Relaxed point defects in Fe2GeSi (P4/mmm)

Each is one defect in a periodic cell, named by the atoms that it adds and removes. Nearby atoms may have rearranged, and its site needn't be the most stable one. Unless it was free, the lattice is the bulk crystal's, which may come from another functional.

One interstitial H atom (Fe16Ge8HSi8, net moment 0.7 μB), relaxed in PBEsol with the lattice free:
33
Lattice="-5.5794 -5.5794 0 -11.1588 0 0 27.8971 0 -5.6858" pbc="T T T"
Fe 16.741 -2.798 -4.259
Fe 11.161 -5.567 -4.205
Fe 8.392 -2.798 -4.205
Fe 13.93 -2.798 -4.205
Fe 11.161 -0.029 -4.205
Fe 13.951 -0.008 -4.193
Fe 19.53 -0.008 -4.193
Fe 11.161 -2.798 -4.084
Si 4.186 -4.193 -2.866
Si 6.977 -4.193 -2.866
Si 4.186 -1.402 -2.866
Si 6.977 -1.402 -2.866
Si -1.393 -4.193 -2.822
Si 1.398 -4.193 -2.822
Si 1.398 -1.402 -2.822
Si 9.765 -1.402 -2.822
Fe -5.577 -2.798 -1.604
Fe -5.577 -5.567 -1.484
Fe -2.808 -2.798 -1.484
Fe 2.813 -2.798 -1.484
Fe -2.787 -0.008 -1.495
Fe 2.792 -0.008 -1.495
Fe 5.582 -0.029 -1.484
Fe 0.002 -2.798 -1.429
Ge -15.306 -4.228 -0.001
Ge -12.55 -4.191 -0.001
Ge -9.764 -4.191 -0.001
Ge -7.007 -4.228 -0.001
H -5.577 -2.798 -0.001
Ge -12.55 -1.405 -0.001
Ge -9.764 -1.405 -0.001
Ge -7.007 -1.368 -0.001
Ge -4.147 -1.368 -0.001
